Relaxed structures: Pnma BaCu2S2(100) on Cmcm Ta3N5(001)

1 cell of BaCu2S2(100) on 2 of Ta3N5(001), with [010] along [100]; the film is strained by −0.8% and −3.2% in the plane and +2.2% along its normal. The learned potential PET-MAD placed the film on the substrate, for up to three pairs of terminations. DFT then relaxed up to 6 Å on each side of the interface, with the rest of the substrate held and the rest of the film rigid, and the same atoms of each slab alone.

The interface (10 Ba, 20 Cu, 50 N, 20 S and 30 Ta atoms), relaxed in r2SCAN+rVV10:
130
Lattice="3.874 0 0 0 10.2404 0 0 0 61.44" pbc="T T F"
N 1.934 2.02 6.513
N 3.871 7.14 6.513
Ta 3.871 1.461 6.779
Ta 1.934 6.581 6.779
N 1.935 4.817 7.235
N 3.872 9.937 7.235
Ta 1.936 3.241 8.338
Ta 3.873 8.361 8.338
N 3.873 2.507 8.448
N 1.936 7.627 8.448
N 1.939 4.658 9.846
N 0.002 9.778 9.846
N 1.937 1.987 10.25
N 3.873 7.107 10.25
Ta 0.002 1.381 10.447
Ta 1.94 6.501 10.447
Ta 1.937 3.752 11.66
Ta 0 8.872 11.66
N 0 3.158 11.8
N 1.937 8.278 11.8
N 0 0.482 12.268
N 1.937 5.602 12.268
Ta 0 2.016 13.611
N 1.937 2.694 13.611
Ta 1.937 7.136 13.611
N 0 7.814 13.611
N 0 0.482 14.955
N 1.937 5.602 14.955
N 0 3.158 15.423
N 1.937 8.278 15.423
Ta 1.937 3.752 15.563
Ta 0 8.872 15.563
Ta 0 1.369 16.796
Ta 1.937 6.489 16.796
N 1.937 1.963 16.936
N 0 7.083 16.936
N 1.937 4.639 17.404
N 0 9.759 17.404
N 0 2.426 18.747
Ta 1.937 3.104 18.747
N 1.937 7.547 18.747
Ta 0 8.224 18.747
N 1.937 4.639 20.091
N 0 9.759 20.091
N 1.937 1.963 20.559
N 0 7.083 20.559
Ta 0 1.369 20.699
Ta 1.937 6.489 20.699
Ta 1.937 3.752 21.932
Ta 0 8.872 21.932
N 0 3.158 22.072
N 1.937 8.278 22.072
N 0 0.482 22.54
N 1.937 5.602 22.54
Ta 0 2.016 23.883
N 1.937 2.694 23.883
Ta 1.937 7.136 23.883
N 0 7.814 23.883
N 0 0.482 25.227
N 1.937 5.602 25.227
N 0 3.158 25.695
N 1.937 8.278 25.695
Ta 1.937 3.752 25.835
Ta 0 8.872 25.835
Ta 0.009 1.365 27.047
Ta 1.929 6.496 27.057
N 1.946 1.962 27.211
N 3.871 7.096 27.246
N 1.888 4.637 27.643
N 0.002 9.766 27.678
N 0.015 2.407 29.021
Ta 1.958 3.113 29.028
N 1.941 7.582 29.05
Ta 0.01 8.283 29.097
N 2.123 4.734 30.18
N 0.025 9.851 30.391
Ta 0.025 1.429 30.834
N 1.941 1.984 30.816
Ta 1.992 6.454 30.821
N 0.013 7.124 30.908
Cu 2.587 3.859 31.825
Cu 3.846 8.889 32.041
S 1.802 5.743 33.221
S 3.751 2.42 33.267
Cu 1.856 7.948 33.642
Cu 1.731 3.557 34.053
S 3.786 8.8 34.309
Ba 1.835 0.72 35.216
Ba 3.747 5.841 35.533
S 1.818 3.584 36.365
Cu 3.759 8.662 37.17
Cu 3.756 2.826 37.285
S 1.819 7.427 37.584
S 3.759 0.614 37.954
Cu 1.82 5.202 38.274
Cu 1.822 9.629 38.551
S 3.758 4.405 39.259
Ba 1.82 2.199 40.06
Ba 3.757 7.321 40.175
S 1.822 9.527 40.976
Cu 3.76 4.508 41.686
Cu 3.758 0.084 41.962
S 1.821 5.736 42.28
S 3.756 2.308 42.653
Cu 1.819 7.959 42.971
Cu 1.819 3.536 43.247
S 3.757 8.757 43.953
Ba 1.821 0.724 44.749
Ba 3.759 5.842 44.878
S 1.819 3.636 45.673
Cu 3.755 8.658 46.377
Cu 3.758 2.837 46.656
S 1.819 7.427 46.976
S 3.759 0.614 47.345
Cu 1.82 5.202 47.666
Cu 1.822 9.629 47.943
S 3.758 4.405 48.651
Ba 1.82 2.199 49.452
Ba 3.756 7.32 49.567
S 1.821 9.524 50.343
Cu 3.756 4.522 51.033
Cu 3.757 0 51.354
S 1.822 5.779 51.658
S 3.755 2.303 51.959
Cu 1.817 8.02 52.404
Cu 1.812 3.617 52.659
S 3.755 8.805 53.418
Ba 1.818 0.867 54.015
Ba 3.754 5.751 54.246
S 1.816 3.672 54.98

The strained slab of Pnma BaCu2S2(100) alone (10 Ba, 20 Cu and 20 S atoms), relaxed in r2SCAN+rVV10:
50
Lattice="3.874 0 0 0 10.2404 0 0 0 35.84" pbc="T T F"
Cu 3.772 4.527 6.726
S 1.835 5.627 6.96
Cu 3.772 0.13 7.118
S 3.772 2.266 7.374
Cu 1.836 7.754 7.721
Cu 1.835 3.444 7.96
S 3.773 8.647 8.438
Ba 1.836 0.697 9.526
Ba 3.773 5.757 9.578
S 1.836 3.574 10.442
Cu 3.772 8.6 11.201
Cu 3.773 2.839 11.429
S 1.835 7.386 11.7
S 3.775 0.572 12.07
Cu 1.836 5.16 12.391
Cu 1.837 9.588 12.667
S 3.773 4.363 13.375
Ba 1.835 2.158 14.176
Ba 3.772 7.279 14.291
S 1.837 9.485 15.092
Cu 3.775 4.466 15.802
Cu 3.773 0.042 16.078
S 1.837 5.694 16.396
S 3.771 2.267 16.769
Cu 1.835 7.917 17.088
Cu 1.835 3.495 17.364
S 3.772 8.715 18.07
Ba 1.836 0.682 18.866
Ba 3.774 5.8 18.994
S 1.834 3.594 19.79
Cu 3.771 8.616 20.494
Cu 3.773 2.795 20.772
S 1.835 7.386 21.092
S 3.775 0.572 21.462
Cu 1.836 5.16 21.782
Cu 1.837 9.588 22.059
S 3.773 4.363 22.767
Ba 1.835 2.158 23.568
Ba 3.771 7.278 23.683
S 1.836 9.483 24.459
Cu 3.771 4.48 25.15
Cu 3.772 10.199 25.47
S 1.837 5.737 25.775
S 3.771 2.262 26.076
Cu 1.832 7.979 26.52
Cu 1.827 3.575 26.775
S 3.77 8.763 27.534
Ba 1.833 0.825 28.131
Ba 3.769 5.709 28.362
S 1.831 3.631 29.096

The interface (10 Ba, 20 Cu, 50 N, 20 S and 30 Ta atoms), relaxed in r2SCAN+rVV10:
130
Lattice="3.874 0 0 0 10.2404 0 0 0 61.44" pbc="T T F"
N 1.934 2.02 6.591
N 3.871 7.14 6.591
Ta 3.871 1.461 6.857
Ta 1.934 6.581 6.857
N 1.935 4.817 7.313
N 3.872 9.937 7.313
Ta 1.936 3.241 8.416
Ta 3.873 8.361 8.416
N 3.873 2.507 8.526
N 1.936 7.627 8.526
N 1.939 4.658 9.924
N 0.002 9.778 9.924
N 1.937 1.987 10.328
N 3.873 7.107 10.328
Ta 0.002 1.381 10.526
Ta 1.94 6.501 10.526
Ta 1.937 3.752 11.738
Ta 0 8.872 11.738
N 0 3.158 11.878
N 1.937 8.278 11.878
N 0 0.482 12.345
N 1.937 5.602 12.345
Ta 0 2.016 13.689
N 1.937 2.694 13.689
Ta 1.937 7.136 13.689
N 0 7.814 13.689
N 0 0.482 15.033
N 1.937 5.602 15.033
N 0 3.158 15.501
N 1.937 8.278 15.501
Ta 1.937 3.752 15.641
Ta 0 8.872 15.641
Ta 0 1.369 16.874
Ta 1.937 6.489 16.874
N 1.937 1.963 17.014
N 0 7.083 17.014
N 1.937 4.639 17.482
N 0 9.759 17.482
N 0 2.426 18.825
Ta 1.937 3.104 18.825
N 1.937 7.547 18.825
Ta 0 8.224 18.825
N 1.937 4.639 20.169
N 0 9.759 20.169
N 1.937 1.963 20.637
N 0 7.083 20.637
Ta 0 1.369 20.777
Ta 1.937 6.489 20.777
Ta 1.937 3.752 22.01
Ta 0 8.872 22.01
N 0 3.158 22.15
N 1.937 8.278 22.15
N 0 0.482 22.617
N 1.937 5.602 22.617
Ta 0 2.016 23.961
N 1.937 2.694 23.961
Ta 1.937 7.136 23.961
N 0 7.814 23.961
N 0 0.482 25.305
N 1.937 5.602 25.305
N 0 3.158 25.773
N 1.937 8.278 25.773
Ta 1.937 3.752 25.913
Ta 0 8.872 25.913
Ta 0 1.383 27.116
Ta 1.937 6.499 27.125
N 1.937 1.975 27.314
N 0 7.086 27.272
N 0 9.789 27.732
N 1.937 4.635 27.772
N 1.937 7.637 29.006
Ta 0 8.306 29.137
N 0 2.394 29.165
Ta 1.937 3.136 29.191
N 1.938 4.569 30.519
N 0.001 9.77 30.519
Ta 1.937 6.41 30.695
N 0 7.002 30.727
Ta 0.001 1.324 30.895
N 1.938 1.892 31.031
S 1.937 6.517 33.055
Ba 0 8.654 33.088
Ba 1.939 3.639 33.164
S 0.002 1.347 33.717
Cu 1.939 0.714 34.962
Cu 1.941 6.357 35.288
S 0.003 5.065 35.618
S 1.94 8.693 35.852
Cu 0.003 2.863 36.213
Cu 0.004 7.38 36.498
S 1.94 2.064 37.041
Ba 0.002 10.135 37.952
Ba 1.94 4.974 38.132
S 0.004 7.207 38.882
Cu 1.942 2.188 39.592
Cu 1.94 8.004 39.868
S 0.003 3.416 40.186
S 1.938 10.229 40.559
Cu 0.001 5.639 40.877
Cu 0.001 1.216 41.153
S 1.939 6.437 41.859
Ba 0.003 8.644 42.655
Ba 1.941 3.522 42.784
S 0.001 1.316 43.579
Cu 1.938 6.338 44.283
Cu 1.94 0.517 44.562
S 0.001 5.107 44.882
S 1.941 8.534 45.251
Cu 0.002 2.882 45.572
Cu 0.004 7.309 45.849
S 1.94 2.085 46.556
Ba 0.002 10.12 47.358
Ba 1.939 5.001 47.472
S 0.004 7.207 48.274
Cu 1.942 2.188 48.983
Cu 1.94 8.004 49.26
S 0.003 3.416 49.578
S 1.938 10.229 49.95
Cu 0 5.666 50.238
Cu 0.002 1.203 50.466
S 1.938 6.418 51.212
Ba 0 8.601 52.022
Ba 1.938 3.534 52.096
S 0.003 1.254 53.183
Cu 1.938 6.266 53.672
Cu 1.943 0.33 53.901
S 0.003 5.097 54.305
Cu 3.871 2.958 54.512
S 1.94 8.467 54.677
Cu 0.002 7.364 54.9

The strained slab of Pnma BaCu2S2(100) alone (10 Ba, 20 Cu and 20 S atoms), relaxed in r2SCAN+rVV10:
50
Lattice="3.874 0 0 0 10.2404 0 0 0 35.84" pbc="T T F"
S 1.943 6.496 6.756
Ba 0.006 8.574 7.487
Ba 1.943 3.696 7.692
S 0.006 1.373 8.267
Cu 1.944 6.464 9.08
Cu 1.943 0.614 9.32
S 0.006 5.097 9.75
S 1.943 8.602 10.072
Cu 0.006 2.767 10.304
Cu 0.006 7.296 10.662
S 1.943 2.098 11.363
Ba 0.006 10.123 12.168
Ba 1.944 4.99 12.277
S 0.007 7.214 13.071
Cu 1.945 2.195 13.78
Cu 1.943 8.011 14.057
S 0.007 3.424 14.374
S 1.941 10.236 14.748
Cu 0.005 5.647 15.066
Cu 0.005 1.224 15.342
S 1.942 6.444 16.048
Ba 0.006 8.652 16.844
Ba 1.944 3.53 16.973
S 0.005 1.323 17.768
Cu 1.941 6.346 18.472
Cu 1.943 0.524 18.751
S 0.005 5.115 19.07
S 1.945 8.542 19.44
Cu 0.006 2.889 19.761
Cu 0.007 7.317 20.037
S 1.943 2.092 20.745
Ba 0.005 10.127 21.546
Ba 1.942 5.009 21.661
S 0.007 7.214 22.462
Cu 1.945 2.195 23.172
Cu 1.943 8.011 23.449
S 0.007 3.424 23.766
S 1.941 10.236 24.139
Cu 0.004 5.674 24.427
Cu 0.005 1.211 24.655
S 1.941 6.425 25.4
Ba 0.004 8.608 26.21
Ba 1.941 3.542 26.285
S 0.007 1.261 27.372
Cu 1.942 6.273 27.86
Cu 1.946 0.338 28.089
S 0.007 5.104 28.493
Cu 0 2.966 28.7
S 1.943 8.475 28.866
Cu 0.005 7.371 29.089

The interface (10 Ba, 20 Cu, 50 N, 20 S and 30 Ta atoms), relaxed in r2SCAN+rVV10:
130
Lattice="3.874 0 0 0 10.2404 0 0 0 64" pbc="T T F"
N 1.934 2.02 7.707
N 3.871 7.14 7.707
Ta 3.871 1.461 7.972
Ta 1.934 6.581 7.972
N 1.935 4.817 8.429
N 3.872 9.937 8.429
Ta 1.936 3.241 9.532
Ta 3.873 8.361 9.532
N 3.873 2.507 9.642
N 1.936 7.627 9.642
N 1.939 4.658 11.04
N 0.002 9.778 11.04
N 1.937 1.987 11.444
N 3.873 7.107 11.444
Ta 0.002 1.381 11.641
Ta 1.94 6.501 11.641
Ta 1.937 3.752 12.854
Ta 0 8.872 12.854
N 0 3.158 12.994
N 1.937 8.278 12.994
N 0 0.482 13.461
N 1.937 5.602 13.461
Ta 0 2.016 14.805
N 1.937 2.694 14.805
Ta 1.937 7.136 14.805
N 0 7.814 14.805
N 0 0.482 16.149
N 1.937 5.602 16.149
N 0 3.158 16.617
N 1.937 8.278 16.617
Ta 1.937 3.752 16.757
Ta 0 8.872 16.757
Ta 0 1.369 17.99
Ta 1.937 6.489 17.99
N 1.937 1.963 18.13
N 0 7.083 18.13
N 1.937 4.639 18.597
N 0 9.759 18.597
N 0 2.426 19.941
Ta 1.937 3.104 19.941
N 1.937 7.547 19.941
Ta 0 8.224 19.941
N 1.937 4.639 21.285
N 0 9.759 21.285
N 1.937 1.963 21.753
N 0 7.083 21.753
Ta 0 1.369 21.893
Ta 1.937 6.489 21.893
Ta 1.937 3.752 23.126
Ta 0 8.872 23.126
N 0 3.158 23.266
N 1.937 8.278 23.266
N 0 0.482 23.733
N 1.937 5.602 23.733
Ta 0 2.016 25.077
N 1.937 2.694 25.077
Ta 1.937 7.136 25.077
N 0 7.814 25.077
N 0 0.482 26.421
N 1.937 5.602 26.421
N 0 3.158 26.889
N 1.937 8.278 26.889
Ta 1.937 3.752 27.029
Ta 0 8.872 27.029
Ta 0 1.38 28.245
Ta 1.937 6.503 28.232
N 1.937 1.965 28.391
N 0 7.098 28.459
N 1.937 4.655 28.834
N 0 9.764 28.873
N 0 2.472 30.179
Ta 1.937 3.169 30.235
N 1.937 7.583 30.279
Ta 0 8.315 30.321
N 1.936 4.692 31.465
N 3.873 9.875 31.593
Ta 1.937 6.421 31.948
Ta 0 1.46 31.988
N 1.937 2.022 32.025
N 0 7.07 32.107
Ba 1.937 9.255 33.621
Cu 1.937 2.488 34.042
S 3.874 1.232 34.497
Cu 1.936 6.266 35.031
S 3.873 7.437 35.397
S 1.937 4.124 35.609
Cu 3.873 9.556 36.261
Cu 3.874 5.143 36.384
S 1.937 0.015 37.179
Ba 3.873 2.308 37.7
Ba 1.936 7.379 38.116
S 3.873 5.153 38.795
Cu 1.938 10.201 39.509
Cu 1.937 4.385 39.785
S 0 8.973 40.103
S 1.935 2.16 40.476
Cu 3.873 6.75 40.794
Cu 3.872 0.932 41.07
S 1.935 5.952 41.776
Ba 0 3.745 42.572
Ba 1.938 8.867 42.701
S 3.872 0.833 43.496
Cu 1.934 6.051 44.2
Cu 1.937 1.631 44.479
S 3.873 7.281 44.799
S 1.938 3.854 45.169
Cu 3.873 9.507 45.489
Cu 0.001 5.079 45.766
S 1.937 0.064 46.474
Ba 3.873 2.269 47.275
Ba 1.936 7.388 47.389
S 0.001 5.182 48.191
Cu 1.938 10.201 48.9
Cu 1.937 4.385 49.177
S 0 8.973 49.495
S 1.935 2.16 49.867
Cu 3.873 6.75 50.186
Cu 3.872 0.932 50.462
S 1.936 5.938 51.124
Ba 3.873 3.739 51.87
Ba 1.935 8.848 52.169
S 3.871 0.877 52.814
Cu 1.934 6.082 53.492
Cu 1.934 1.432 53.882
S 3.873 7.145 54.14
S 1.936 3.746 54.722
Cu 3.873 4.983 54.773
Cu 3.873 9.008 55.348
S 1.936 10.056 55.808
Ba 3.871 1.949 56.33

The strained slab of Pnma BaCu2S2(100) alone (10 Ba, 20 Cu and 20 S atoms), relaxed in r2SCAN+rVV10:
50
Lattice="3.874 0 0 0 10.2404 0 0 0 35.84" pbc="T T F"
Ba 1.937 9.229 6.577
S 0.001 1.119 7.101
Cu 1.938 2.141 7.541
Cu 1.936 6.183 8.138
S 0 7.402 8.171
S 1.937 4.016 8.737
Cu 0 9.66 9.022
Cu 0 5.087 9.383
S 1.937 10.238 10.068
Ba 0 2.284 10.721
Ba 1.938 7.397 11.035
S 0.001 5.182 11.77
Cu 1.94 10.209 12.446
Cu 1.938 4.393 12.723
S 0.002 8.981 13.04
S 1.936 2.168 13.413
Cu 0 6.758 13.732
Cu 0 0.94 14.008
S 1.937 5.96 14.714
Ba 0.002 3.753 15.51
Ba 1.939 8.875 15.638
S 0 0.841 16.434
Cu 1.936 6.059 17.138
Cu 1.938 1.64 17.416
S 0 7.29 17.736
S 1.94 3.863 18.106
Cu 0.001 9.515 18.426
Cu 0.002 5.088 18.703
S 1.938 0.072 19.411
Ba 0.001 2.277 20.212
Ba 1.937 7.396 20.327
S 0.003 5.191 21.128
Cu 1.94 10.209 21.838
Cu 1.938 4.393 22.114
S 0.002 8.981 22.432
S 1.936 2.168 22.805
Cu 0 6.758 23.123
Cu 0 0.94 23.399
S 1.938 5.946 24.062
Ba 0.001 3.747 24.808
Ba 1.937 8.857 25.106
S 3.873 0.886 25.751
Cu 1.936 6.09 26.429
Cu 1.936 1.44 26.819
S 0.001 7.154 27.077
S 1.938 3.754 27.66
Cu 0.001 4.992 27.711
Cu 0.001 9.016 28.286
S 1.938 10.064 28.745
Ba 3.873 1.958 29.267
